Relaxed structures from a DFT study of these cases:
- a 2-atom Ag cluster on TiN(111), with a full layer of F in the places of the next N
- a single Ag adatom on TiN(111), with a full layer of F in the places of the next N
- a 3-atom Ag cluster on TiN(111), with a full layer of F in the places of the next N
- a 4-atom Ag cluster on TiN(111), with a full layer of F in the places of the next N
- a 5-atom Ag cluster on TiN(111), with a full layer of F in the places of the next N
- a 6-atom Ag cluster on TiN(111), with a full layer of F in the places of the next N

They can include metastable forms and reference structures, such as a clean host or a free molecule. Learned potentials proposed many of the starting structures, and made any amorphous part.

A slab (Ag3F12N36O12Ti48, net moment 0.7 μB), relaxed in RPBE with the first 48 atoms held:
111
Lattice="10.3475 0 0 -5.1737 8.9612 0 0 0 27.9" pbc="T T F"
O 1.725 0 2
O 6.898 0 2
O -0.862 1.494 2
O 4.311 1.494 2
O 1.725 2.987 2
O 6.898 2.987 2
O -0.862 4.481 2
O 4.311 4.481 2
O -3.449 5.974 2
O 1.725 5.974 2
O -0.862 7.468 2
O 4.311 7.468 2
Ti 3.449 0 2.95
Ti 8.623 0 2.95
Ti 0.862 1.494 2.95
Ti 6.036 1.494 2.95
Ti -1.725 2.987 2.95
Ti 3.449 2.987 2.95
Ti 0.862 4.481 2.95
Ti 6.036 4.481 2.95
Ti -1.725 5.974 2.95
Ti 3.449 5.974 2.95
Ti -4.312 7.468 2.95
Ti 0.862 7.468 2.95
N 0 0 4.17
N 5.174 0 4.17
N 2.587 1.494 4.17
N 7.761 1.494 4.17
N 0 2.987 4.17
N 5.174 2.987 4.17
N -2.587 4.481 4.17
N 2.587 4.481 4.17
N 0 5.974 4.17
N 5.174 5.974 4.17
N -2.587 7.468 4.17
N 2.587 7.468 4.17
Ti 1.725 0 5.389
Ti 6.898 0 5.389
Ti -0.862 1.494 5.389
Ti 4.311 1.494 5.389
Ti 1.725 2.987 5.389
Ti 6.898 2.987 5.389
Ti -0.862 4.481 5.389
Ti 4.311 4.481 5.389
Ti -3.449 5.974 5.389
Ti 1.725 5.974 5.389
Ti -0.862 7.468 5.389
Ti 4.311 7.468 5.389
N 8.622 0.003 6.659
N 0.863 1.494 6.669
N 6.039 1.493 6.659
N 3.448 2.99 6.658
N 8.621 2.985 6.659
N 0.866 4.481 6.658
N 6.036 4.481 6.668
N -1.726 5.977 6.659
N 3.448 5.972 6.658
N -4.308 7.468 6.659
N 0.862 7.468 6.669
N -1.726 8.959 6.659
Ti 5.168 0.01 7.924
Ti 2.599 1.494 7.923
Ti 7.761 1.494 7.926
Ti -0.006 2.998 7.923
Ti 5.168 2.977 7.923
Ti -2.575 4.481 7.924
Ti 2.587 4.481 7.927
Ti -0.006 5.965 7.922
Ti 5.168 5.984 7.922
Ti -2.587 7.468 7.927
Ti 2.599 7.468 7.923
Ti 5.168 8.951 7.924
N 4.311 1.494 9.107
N -0.862 4.481 9.107
N 4.312 7.469 9.106
N 6.904 0.011 9.182
N 9.474 1.494 9.182
N 1.731 2.997 9.181
N 6.904 2.978 9.181
N 4.301 4.481 9.181
N -3.443 5.984 9.182
N 1.731 5.965 9.18
N -0.874 7.468 9.182
N -3.443 8.951 9.181
Ti 3.478 0.051 10.278
Ti 0.862 1.493 10.27
Ti 5.978 1.494 10.279
Ti 3.479 2.937 10.276
Ti -1.696 3.038 10.278
Ti 0.804 4.482 10.276
Ti 6.036 4.481 10.27
Ti -1.695 5.924 10.278
Ti 3.478 6.026 10.274
Ti 0.862 7.467 10.271
Ti 5.978 7.468 10.278
Ti 3.478 8.911 10.278
F 7.761 1.494 11.527
F 2.588 4.483 11.523
F -2.587 7.468 11.527
F 0.009 0.015 11.616
F 2.571 1.496 11.618
F 0.01 2.974 11.617
F 5.18 3.005 11.623
F 7.743 4.481 11.617
F 0.011 5.988 11.62
F 5.181 5.957 11.618
F 2.571 7.465 11.618
F 0.009 8.946 11.617
Ag 4.429 4.304 15.011
Ag 2.027 5.639 15.059
Ag 2.079 2.899 15.192

A slab (Ag3F12N36O12Ti48, net moment 0.6 μB), relaxed in PBEsol with the first 48 atoms held:
111
Lattice="10.3475 0 0 -5.1737 8.9612 0 0 0 27.9" pbc="T T F"
O 1.725 0 2
O 6.898 0 2
O -0.862 1.494 2
O 4.311 1.494 2
O 1.725 2.987 2
O 6.898 2.987 2
O -0.862 4.481 2
O 4.311 4.481 2
O -3.449 5.974 2
O 1.725 5.974 2
O -0.862 7.468 2
O 4.311 7.468 2
Ti 3.449 0 2.95
Ti 8.623 0 2.95
Ti 0.862 1.494 2.95
Ti 6.036 1.494 2.95
Ti -1.725 2.987 2.95
Ti 3.449 2.987 2.95
Ti 0.862 4.481 2.95
Ti 6.036 4.481 2.95
Ti -1.725 5.974 2.95
Ti 3.449 5.974 2.95
Ti -4.312 7.468 2.95
Ti 0.862 7.468 2.95
N 0 0 4.17
N 5.174 0 4.17
N 2.587 1.494 4.17
N 7.761 1.494 4.17
N 0 2.987 4.17
N 5.174 2.987 4.17
N -2.587 4.481 4.17
N 2.587 4.481 4.17
N 0 5.974 4.17
N 5.174 5.974 4.17
N -2.587 7.468 4.17
N 2.587 7.468 4.17
Ti 1.725 0 5.389
Ti 6.898 0 5.389
Ti -0.862 1.494 5.389
Ti 4.311 1.494 5.389
Ti 1.725 2.987 5.389
Ti 6.898 2.987 5.389
Ti -0.862 4.481 5.389
Ti 4.311 4.481 5.389
Ti -3.449 5.974 5.389
Ti 1.725 5.974 5.389
Ti -0.862 7.468 5.389
Ti 4.311 7.468 5.389
N 3.448 0.001 6.613
N 8.624 0.001 6.611
N 0.862 1.492 6.614
N 6.036 1.495 6.613
N 3.45 2.987 6.612
N 8.622 2.986 6.612
N 0.863 4.48 6.612
N 6.037 4.48 6.614
N -1.725 5.974 6.612
N 3.45 5.973 6.612
N -4.31 7.468 6.613
N 0.862 7.468 6.613
Ti 7.76 1.491 7.849
Ti -0.002 2.988 7.849
Ti 5.172 2.986 7.849
Ti 2.588 4.48 7.849
Ti -0.002 5.972 7.846
Ti 5.175 5.975 7.849
Ti -2.584 7.468 7.849
Ti 2.591 7.467 7.846
Ti 5.171 0.003 7.851
Ti 2.588 1.496 7.85
Ti -2.582 4.479 7.851
Ti 5.172 8.958 7.852
N 6.901 0.002 9.048
N 4.31 1.497 9.049
N 1.726 2.986 9.05
N -0.863 4.482 9.048
N 4.312 7.469 9.047
N 9.483 1.489 9.055
N 6.9 2.985 9.057
N 4.31 4.479 9.053
N -3.443 5.974 9.053
N 1.725 5.972 9.056
N -0.865 7.466 9.052
N -3.448 8.96 9.057
Ti 3.454 0.006 10.127
Ti 0.862 1.496 10.127
Ti 6.03 1.49 10.126
Ti -1.717 2.99 10.126
Ti 3.452 2.979 10.127
Ti 0.857 4.466 10.113
Ti 6.034 4.483 10.123
Ti -1.731 5.97 10.123
Ti 3.46 5.979 10.118
Ti 0.862 7.481 10.105
Ti 6.029 7.464 10.126
Ti 3.453 8.958 10.126
F 10.347 -0.001 11.388
F 2.585 1.491 11.39
F 7.76 1.489 11.383
F 0.003 2.993 11.398
F 5.177 2.986 11.386
F -2.584 4.482 11.388
F 2.566 4.511 11.412
F 5.173 5.973 11.39
F 2.555 7.435 11.427
F -2.582 7.465 11.383
F 0.007 8.947 11.397
F 0.058 5.98 11.45
Ag 1.396 6.087 13.457
Ag 1.004 4.723 15.658
Ag 2.431 6.985 15.672

A slab (Ag3F12N36O12Ti48, net moment 0.6 μB), relaxed in RPBE with the first 48 atoms held:
111
Lattice="10.3475 0 0 -5.1737 8.9612 0 0 0 27.9" pbc="T T F"
O 1.725 0 2
O 6.898 0 2
O -0.862 1.494 2
O 4.311 1.494 2
O 1.725 2.987 2
O 6.898 2.987 2
O -0.862 4.481 2
O 4.311 4.481 2
O -3.449 5.974 2
O 1.725 5.974 2
O -0.862 7.468 2
O 4.311 7.468 2
Ti 3.449 0 2.95
Ti 8.623 0 2.95
Ti 0.862 1.494 2.95
Ti 6.036 1.494 2.95
Ti -1.725 2.987 2.95
Ti 3.449 2.987 2.95
Ti 0.862 4.481 2.95
Ti 6.036 4.481 2.95
Ti -1.725 5.974 2.95
Ti 3.449 5.974 2.95
Ti -4.312 7.468 2.95
Ti 0.862 7.468 2.95
N 0 0 4.17
N 5.174 0 4.17
N 2.587 1.494 4.17
N 7.761 1.494 4.17
N 0 2.987 4.17
N 5.174 2.987 4.17
N -2.587 4.481 4.17
N 2.587 4.481 4.17
N 0 5.974 4.17
N 5.174 5.974 4.17
N -2.587 7.468 4.17
N 2.587 7.468 4.17
Ti 1.725 0 5.389
Ti 6.898 0 5.389
Ti -0.862 1.494 5.389
Ti 4.311 1.494 5.389
Ti 1.725 2.987 5.389
Ti 6.898 2.987 5.389
Ti -0.862 4.481 5.389
Ti 4.311 4.481 5.389
Ti -3.449 5.974 5.389
Ti 1.725 5.974 5.389
Ti -0.862 7.468 5.389
Ti 4.311 7.468 5.389
N 3.45 -0.001 6.668
N 8.626 0 6.66
N 0.861 1.491 6.658
N 6.035 1.497 6.658
N -1.724 2.987 6.669
N 3.454 2.987 6.658
N 0.86 4.483 6.658
N 6.035 4.478 6.657
N -1.72 5.974 6.659
N 3.45 5.975 6.668
N -4.312 7.47 6.658
N 0.861 7.465 6.659
Ti 0.002 0 7.923
Ti 5.186 0 7.92
Ti 2.582 1.502 7.922
Ti 7.755 1.484 7.924
Ti 0.012 2.987 7.923
Ti 5.176 2.988 7.926
Ti -2.593 4.49 7.92
Ti 2.582 4.47 7.917
Ti 0.002 5.974 7.928
Ti 5.187 5.973 7.922
Ti -2.592 7.456 7.923
Ti 2.581 7.478 7.924
N 6.899 0.002 9.104
N 1.725 2.986 9.098
N -3.448 5.974 9.104
N -0.855 1.484 9.181
N 4.316 1.507 9.183
N 6.888 2.987 9.183
N -0.85 4.49 9.184
N 4.321 4.469 9.179
N 1.714 5.974 9.18
N -0.857 7.457 9.182
N 4.318 7.476 9.181
N -3.461 8.959 9.181
Ti 8.565 0.001 10.275
Ti 6.067 1.441 10.277
Ti 0.895 1.545 10.274
Ti -1.724 2.988 10.273
Ti 3.387 2.99 10.272
Ti 0.899 4.429 10.277
Ti 6.07 4.53 10.275
Ti -1.784 5.971 10.279
Ti 3.449 5.971 10.262
Ti -4.28 7.418 10.277
Ti 0.892 7.52 10.276
Ti -1.724 8.96 10.27
F 0.002 -0.001 11.52
F 5.162 2.997 11.535
F 0.008 5.97 11.525
F 5.159 0.001 11.611
F 2.6 1.485 11.612
F 7.77 1.505 11.609
F -0.003 2.988 11.61
F 7.764 4.465 11.622
F 5.143 5.956 11.628
F 2.601 7.444 11.617
F -2.578 7.479 11.614
F 2.628 4.498 11.682
Ag 3.576 4.693 14.189
Ag 5.785 4.295 15.738
Ag 3.281 4.924 16.854

A slab (Ag3F12N36O12Ti48), relaxed in PBEsol with the first 48 atoms held:
111
Lattice="10.3475 0 0 -5.1737 8.9612 0 0 0 27.9" pbc="T T F"
O 1.725 0 2
O 6.898 0 2
O -0.862 1.494 2
O 4.311 1.494 2
O 1.725 2.987 2
O 6.898 2.987 2
O -0.862 4.481 2
O 4.311 4.481 2
O -3.449 5.974 2
O 1.725 5.974 2
O -0.862 7.468 2
O 4.311 7.468 2
Ti 3.449 0 2.95
Ti 8.623 0 2.95
Ti 0.862 1.494 2.95
Ti 6.036 1.494 2.95
Ti -1.725 2.987 2.95
Ti 3.449 2.987 2.95
Ti 0.862 4.481 2.95
Ti 6.036 4.481 2.95
Ti -1.725 5.974 2.95
Ti 3.449 5.974 2.95
Ti -4.312 7.468 2.95
Ti 0.862 7.468 2.95
N 0 0 4.17
N 5.174 0 4.17
N 2.587 1.494 4.17
N 7.761 1.494 4.17
N 0 2.987 4.17
N 5.174 2.987 4.17
N -2.587 4.481 4.17
N 2.587 4.481 4.17
N 0 5.974 4.17
N 5.174 5.974 4.17
N -2.587 7.468 4.17
N 2.587 7.468 4.17
Ti 1.725 0 5.389
Ti 6.898 0 5.389
Ti -0.862 1.494 5.389
Ti 4.311 1.494 5.389
Ti 1.725 2.987 5.389
Ti 6.898 2.987 5.389
Ti -0.862 4.481 5.389
Ti 4.311 4.481 5.389
Ti -3.449 5.974 5.389
Ti 1.725 5.974 5.389
Ti -0.862 7.468 5.389
Ti 4.311 7.468 5.389
N 8.622 0.001 6.614
N 0.862 1.495 6.614
N 6.036 1.493 6.611
N -1.723 2.986 6.614
N 3.449 2.987 6.613
N 0.862 4.481 6.612
N 6.037 4.481 6.612
N -1.723 5.975 6.615
N 3.449 5.976 6.613
N -4.311 7.469 6.611
N 0.861 7.468 6.614
N -1.725 8.96 6.613
Ti 0 -0.001 7.846
Ti 5.172 0.003 7.847
Ti 5.176 2.986 7.847
Ti -2.585 4.48 7.845
Ti 2.585 4.483 7.844
Ti 5.176 5.976 7.848
Ti 2.586 1.491 7.851
Ti 7.758 1.495 7.85
Ti 0.002 2.991 7.854
Ti 0.004 5.971 7.853
Ti -2.59 7.468 7.85
Ti 2.584 7.468 7.852
N 1.724 0.001 9.047
N 6.898 2.984 9.047
N 1.722 5.972 9.05
N 6.897 0 9.051
N -0.863 1.498 9.06
N 4.313 1.495 9.053
N 1.722 2.99 9.053
N -0.856 4.481 9.062
N 4.313 4.481 9.055
N -3.449 5.976 9.052
N -0.863 7.464 9.06
N 4.313 7.467 9.053
Ti 3.445 0.004 10.127
Ti 0.868 1.49 10.127
Ti 6.042 1.487 10.123
Ti 3.443 2.978 10.113
Ti 8.616 2.986 10.127
Ti 0.862 4.483 10.13
Ti 6.042 4.478 10.106
Ti -1.728 5.975 10.127
Ti 3.44 5.984 10.113
Ti -4.305 7.479 10.121
Ti 0.869 7.467 10.128
Ti 3.447 8.958 10.126
F 0 0 11.389
F 5.173 0.001 11.387
F 2.591 1.504 11.402
F 7.76 1.502 11.4
F -0.001 2.991 11.394
F 5.166 2.998 11.405
F -0.001 5.97 11.399
F 5.169 5.965 11.4
F -2.588 7.457 11.4
F 2.592 7.458 11.403
F 2.647 4.481 11.483
F 7.73 4.484 11.48
Ag 3.912 4.511 13.571
Ag 6.598 4.504 13.664
Ag 5.167 4.445 15.85

A slab (Ag4F12N36O12Ti48), relaxed in r2SCAN+rVV10 with the first 48 atoms held:
112
Lattice="10.3475 0 0 -5.1737 8.9612 0 0 0 27.9" pbc="T T F"
O 1.725 0 2
O 6.898 0 2
O -0.862 1.494 2
O 4.311 1.494 2
O 1.725 2.987 2
O 6.898 2.987 2
O -0.862 4.481 2
O 4.311 4.481 2
O -3.449 5.974 2
O 1.725 5.974 2
O -0.862 7.468 2
O 4.311 7.468 2
Ti 3.449 0 2.95
Ti 8.623 0 2.95
Ti 0.862 1.494 2.95
Ti 6.036 1.494 2.95
Ti -1.725 2.987 2.95
Ti 3.449 2.987 2.95
Ti 0.862 4.481 2.95
Ti 6.036 4.481 2.95
Ti -1.725 5.974 2.95
Ti 3.449 5.974 2.95
Ti -4.312 7.468 2.95
Ti 0.862 7.468 2.95
N 0 0 4.17
N 5.174 0 4.17
N 2.587 1.494 4.17
N 7.761 1.494 4.17
N 0 2.987 4.17
N 5.174 2.987 4.17
N -2.587 4.481 4.17
N 2.587 4.481 4.17
N 0 5.974 4.17
N 5.174 5.974 4.17
N -2.587 7.468 4.17
N 2.587 7.468 4.17
Ti 1.725 0 5.389
Ti 6.898 0 5.389
Ti -0.862 1.494 5.389
Ti 4.311 1.494 5.389
Ti 1.725 2.987 5.389
Ti 6.898 2.987 5.389
Ti -0.862 4.481 5.389
Ti 4.311 4.481 5.389
Ti -3.449 5.974 5.389
Ti 1.725 5.974 5.389
Ti -0.862 7.468 5.389
Ti 4.311 7.468 5.389
N 3.448 0 6.626
N 8.623 0 6.623
N 0.863 1.493 6.625
N 6.036 1.495 6.627
N -1.726 2.987 6.626
N 3.45 2.987 6.622
N 0.863 4.481 6.626
N 6.037 4.479 6.625
N -1.725 5.974 6.622
N 3.448 5.975 6.626
N -4.311 7.469 6.626
N 0.863 7.467 6.625
Ti 5.174 -0.001 7.873
Ti 10.342 0.001 7.875
Ti 2.589 1.497 7.87
Ti 7.764 1.49 7.872
Ti -0.001 2.986 7.875
Ti 5.169 2.989 7.877
Ti -2.585 4.485 7.874
Ti 2.591 4.476 7.873
Ti -0.004 5.975 7.87
Ti 5.174 5.973 7.87
Ti -2.583 7.463 7.875
Ti 2.589 7.473 7.875
N 1.725 0 9.094
N 4.309 1.498 9.08
N 9.485 1.491 9.075
N 1.73 2.988 9.078
N 6.898 2.99 9.097
N -0.863 4.481 9.078
N 4.312 4.477 9.073
N -3.443 5.971 9.078
N 1.726 5.976 9.094
N -0.866 7.465 9.073
N 4.307 7.472 9.083
N 1.725 8.96 9.079
Ti 3.468 -0.001 10.17
Ti 8.618 0.011 10.17
Ti 0.855 1.511 10.167
Ti 6.03 1.479 10.172
Ti -1.708 2.982 10.17
Ti 3.451 2.992 10.17
Ti 0.856 4.47 10.17
Ti 6.024 4.496 10.172
Ti -1.717 5.973 10.167
Ti 3.467 5.965 10.165
Ti 0.843 7.48 10.169
Ti 6.031 7.452 10.163
F 0.005 0.005 11.398
F 5.175 0 11.449
F 2.587 1.495 11.412
F 7.754 1.506 11.422
F 0.001 2.988 11.447
F 5.178 2.989 11.419
F 2.587 4.486 11.422
F 7.757 4.479 11.414
F 0.004 5.973 11.421
F 2.578 7.45 11.404
F -2.581 7.461 11.411
F 5.167 5.981 11.49
Ag 5.056 7.284 13.805
Ag -2.881 8.457 14.223
Ag 2.735 8.634 14.193
Ag -0.032 0.745 14.711

A slab (Ag4F12N36O12Ti48), relaxed in r2SCAN+rVV10 with the first 48 atoms held:
112
Lattice="10.3475 0 0 -5.1737 8.9612 0 0 0 27.9" pbc="T T F"
O 1.725 0 2
O 6.898 0 2
O -0.862 1.494 2
O 4.311 1.494 2
O 1.725 2.987 2
O 6.898 2.987 2
O -0.862 4.481 2
O 4.311 4.481 2
O -3.449 5.974 2
O 1.725 5.974 2
O -0.862 7.468 2
O 4.311 7.468 2
Ti 3.449 0 2.95
Ti 8.623 0 2.95
Ti 0.862 1.494 2.95
Ti 6.036 1.494 2.95
Ti -1.725 2.987 2.95
Ti 3.449 2.987 2.95
Ti 0.862 4.481 2.95
Ti 6.036 4.481 2.95
Ti -1.725 5.974 2.95
Ti 3.449 5.974 2.95
Ti -4.312 7.468 2.95
Ti 0.862 7.468 2.95
N 0 0 4.17
N 5.174 0 4.17
N 2.587 1.494 4.17
N 7.761 1.494 4.17
N 0 2.987 4.17
N 5.174 2.987 4.17
N -2.587 4.481 4.17
N 2.587 4.481 4.17
N 0 5.974 4.17
N 5.174 5.974 4.17
N -2.587 7.468 4.17
N 2.587 7.468 4.17
Ti 1.725 0 5.389
Ti 6.898 0 5.389
Ti -0.862 1.494 5.389
Ti 4.311 1.494 5.389
Ti 1.725 2.987 5.389
Ti 6.898 2.987 5.389
Ti -0.862 4.481 5.389
Ti 4.311 4.481 5.389
Ti -3.449 5.974 5.389
Ti 1.725 5.974 5.389
Ti -0.862 7.468 5.389
Ti 4.311 7.468 5.389
N 3.449 0.003 6.624
N 8.623 -0.001 6.623
N 0.865 1.494 6.622
N 6.036 1.495 6.63
N -1.726 2.991 6.624
N 3.448 2.986 6.623
N 0.863 4.482 6.63
N 6.038 4.481 6.622
N -1.724 5.973 6.623
N 3.448 5.978 6.624
N -4.311 7.469 6.63
N 0.865 7.469 6.623
Ti -0.002 0.009 7.875
Ti 2.586 1.496 7.87
Ti 7.769 1.492 7.872
Ti -0.003 2.98 7.87
Ti 5.169 2.996 7.87
Ti -2.588 4.484 7.872
Ti 2.595 4.48 7.873
Ti -0.004 5.984 7.873
Ti 5.172 5.968 7.872
Ti -2.578 7.467 7.87
Ti 2.586 7.471 7.87
Ti -0.002 8.954 7.873
N 1.726 0.007 9.094
N -0.861 1.493 9.052
N 4.304 1.494 9.095
N 1.73 2.978 9.087
N 6.903 2.997 9.093
N -0.87 4.483 9.095
N 4.309 4.48 9.051
N 1.728 5.982 9.095
N 6.9 5.967 9.089
N -0.859 7.469 9.055
N 4.305 7.47 9.098
N 1.73 8.958 9.089
Ti 8.634 0.034 10.175
Ti 0.829 1.5 10.173
Ti 6.043 1.497 10.168
Ti -1.704 2.953 10.174
Ti 3.462 3.019 10.173
Ti 0.868 4.471 10.165
Ti 5.995 4.485 10.171
Ti 3.467 5.942 10.175
Ti -1.716 6.007 10.166
Ti -4.308 7.463 10.17
Ti 0.835 7.476 10.173
Ti -1.712 8.932 10.169
F 5.17 0.028 11.435
F 2.588 1.492 11.387
F 7.749 1.498 11.448
F 0.009 2.997 11.441
F 5.18 2.98 11.434
F 2.573 4.484 11.448
F 7.749 4.48 11.374
F 0.012 5.959 11.41
F 5.182 5.988 11.443
F 2.596 7.469 11.387
F -5.164 8.952 11.433
F -2.594 7.475 11.487
Ag -1.507 6.847 13.838
Ag -1.749 4.174 14.214
Ag 0.864 8.122 14.175
Ag 0.552 5.495 14.633

A slab (Ag4F12N36O12Ti48), relaxed in r2SCAN+rVV10 with the first 48 atoms held:
112
Lattice="10.3475 0 0 -5.1737 8.9612 0 0 0 27.9" pbc="T T F"
O 1.725 0 2
O 6.898 0 2
O -0.862 1.494 2
O 4.311 1.494 2
O 1.725 2.987 2
O 6.898 2.987 2
O -0.862 4.481 2
O 4.311 4.481 2
O -3.449 5.974 2
O 1.725 5.974 2
O -0.862 7.468 2
O 4.311 7.468 2
Ti 3.449 0 2.95
Ti 8.623 0 2.95
Ti 0.862 1.494 2.95
Ti 6.036 1.494 2.95
Ti -1.725 2.987 2.95
Ti 3.449 2.987 2.95
Ti 0.862 4.481 2.95
Ti 6.036 4.481 2.95
Ti -1.725 5.974 2.95
Ti 3.449 5.974 2.95
Ti -4.312 7.468 2.95
Ti 0.862 7.468 2.95
N 0 0 4.17
N 5.174 0 4.17
N 2.587 1.494 4.17
N 7.761 1.494 4.17
N 0 2.987 4.17
N 5.174 2.987 4.17
N -2.587 4.481 4.17
N 2.587 4.481 4.17
N 0 5.974 4.17
N 5.174 5.974 4.17
N -2.587 7.468 4.17
N 2.587 7.468 4.17
Ti 1.725 0 5.389
Ti 6.898 0 5.389
Ti -0.862 1.494 5.389
Ti 4.311 1.494 5.389
Ti 1.725 2.987 5.389
Ti 6.898 2.987 5.389
Ti -0.862 4.481 5.389
Ti 4.311 4.481 5.389
Ti -3.449 5.974 5.389
Ti 1.725 5.974 5.389
Ti -0.862 7.468 5.389
Ti 4.311 7.468 5.389
N 8.622 0.002 6.624
N 0.862 1.493 6.631
N 6.039 1.494 6.624
N 3.448 2.99 6.623
N 8.621 2.985 6.624
N 0.865 4.482 6.624
N 6.036 4.48 6.631
N -1.726 5.976 6.623
N 3.447 5.972 6.625
N -4.309 7.468 6.624
N 0.863 7.468 6.632
N -1.725 8.96 6.624
Ti 5.17 0.008 7.878
Ti 2.597 1.496 7.874
Ti 7.76 1.493 7.873
Ti -0.005 2.997 7.87
Ti 5.169 2.978 7.871
Ti -2.578 4.482 7.877
Ti 2.585 4.478 7.876
Ti -0.005 5.966 7.875
Ti 5.169 5.983 7.874
Ti -2.586 7.468 7.868
Ti 2.597 7.469 7.872
Ti 5.168 8.953 7.876
N 4.309 1.494 9.048
N -0.862 4.486 9.045
N 4.314 7.466 9.047
N 6.902 0.009 9.095
N 9.475 1.492 9.093
N 1.73 2.997 9.091
N 6.905 2.98 9.103
N 4.301 4.48 9.09
N -3.443 5.981 9.089
N 1.727 5.964 9.104
N -0.871 7.469 9.09
N -3.446 8.954 9.099
Ti 3.474 0.03 10.177
Ti 0.863 1.503 10.162
Ti 5.989 1.492 10.178
Ti -1.692 3.024 10.17
Ti 3.47 2.956 10.172
Ti 0.817 4.47 10.179
Ti 6.027 4.489 10.167
Ti -1.704 5.949 10.171
Ti 3.476 6.007 10.175
Ti 0.859 7.474 10.17
Ti 6 7.455 10.175
Ti 3.467 8.919 10.17
F 0.024 0.016 11.429
F 2.571 1.495 11.438
F 7.765 1.487 11.358
F 5.176 3.004 11.442
F 2.584 4.479 11.38
F 7.748 4.495 11.432
F 0.006 5.981 11.439
F -2.586 7.467 11.384
F 2.569 7.459 11.436
F 0.006 2.958 11.499
F 5.18 5.962 11.456
F 0.007 8.949 11.454
Ag -1.041 2.043 13.749
Ag 7.042 3.505 14.104
Ag 4.158 8.342 14.232
Ag 7.223 0.931 14.823

A slab (Ag4F12N36O12Ti48), relaxed in r2SCAN+rVV10 with the first 48 atoms held:
112
Lattice="10.3475 0 0 -5.1737 8.9612 0 0 0 27.9" pbc="T T F"
O 1.725 0 2
O 6.898 0 2
O -0.862 1.494 2
O 4.311 1.494 2
O 1.725 2.987 2
O 6.898 2.987 2
O -0.862 4.481 2
O 4.311 4.481 2
O -3.449 5.974 2
O 1.725 5.974 2
O -0.862 7.468 2
O 4.311 7.468 2
Ti 3.449 0 2.95
Ti 8.623 0 2.95
Ti 0.862 1.494 2.95
Ti 6.036 1.494 2.95
Ti -1.725 2.987 2.95
Ti 3.449 2.987 2.95
Ti 0.862 4.481 2.95
Ti 6.036 4.481 2.95
Ti -1.725 5.974 2.95
Ti 3.449 5.974 2.95
Ti -4.312 7.468 2.95
Ti 0.862 7.468 2.95
N 0 0 4.17
N 5.174 0 4.17
N 2.587 1.494 4.17
N 7.761 1.494 4.17
N 0 2.987 4.17
N 5.174 2.987 4.17
N -2.587 4.481 4.17
N 2.587 4.481 4.17
N 0 5.974 4.17
N 5.174 5.974 4.17
N -2.587 7.468 4.17
N 2.587 7.468 4.17
Ti 1.725 0 5.389
Ti 6.898 0 5.389
Ti -0.862 1.494 5.389
Ti 4.311 1.494 5.389
Ti 1.725 2.987 5.389
Ti 6.898 2.987 5.389
Ti -0.862 4.481 5.389
Ti 4.311 4.481 5.389
Ti -3.449 5.974 5.389
Ti 1.725 5.974 5.389
Ti -0.862 7.468 5.389
Ti 4.311 7.468 5.389
N 3.451 0 6.624
N 8.623 0 6.629
N 0.862 1.495 6.623
N 6.035 1.492 6.622
N -1.723 2.987 6.625
N 3.449 2.987 6.629
N 0.861 4.479 6.623
N 6.035 4.483 6.624
N -1.724 5.974 6.63
N 3.452 5.974 6.625
N 0.861 7.47 6.624
N 6.035 7.467 6.623
Ti 5.176 0 7.873
Ti 2.583 1.487 7.876
Ti 7.755 1.499 7.875
Ti 0 2.987 7.871
Ti 5.18 2.987 7.871
Ti 2.581 4.487 7.875
Ti 7.756 4.476 7.875
Ti 0.009 5.974 7.875
Ti 5.175 5.975 7.873
Ti -2.591 7.474 7.873
Ti 2.582 7.462 7.871
Ti -5.166 8.96 7.875
N 1.723 0.001 9.057
N 6.888 0.001 9.089
N -0.858 1.5 9.091
N 4.313 1.488 9.09
N 1.718 2.989 9.089
N 6.898 2.985 9.055
N -0.858 4.477 9.091
N 4.315 4.487 9.091
N 1.722 5.975 9.055
N 6.892 5.971 9.089
N -0.858 7.473 9.093
N 4.317 7.462 9.095
Ti 3.416 -0.001 10.173
Ti 8.618 0.004 10.159
Ti 0.882 1.476 10.171
Ti 6.045 1.521 10.17
Ti 3.448 2.988 10.171
Ti 8.594 2.992 10.171
Ti 6.055 4.45 10.173
Ti 0.878 4.505 10.173
Ti -1.729 5.974 10.172
Ti 3.416 5.971 10.167
Ti 0.878 7.444 10.172
Ti -4.286 7.489 10.172
F 10.342 0.002 11.416
F 2.593 1.502 11.441
F 7.755 1.488 11.43
F 0 2.991 11.389
F 5.165 2.987 11.436
F -2.583 4.487 11.444
F 2.592 4.477 11.439
F -0.007 5.976 11.435
F 5.166 5.964 11.384
F -2.576 7.462 11.44
F 0.002 8.959 11.391
F 2.597 7.472 11.484
Ag 3.738 7.986 13.723
Ag 8.761 1.684 14.265
Ag 5.969 6.559 14.28
Ag 0.5 0.172 14.997
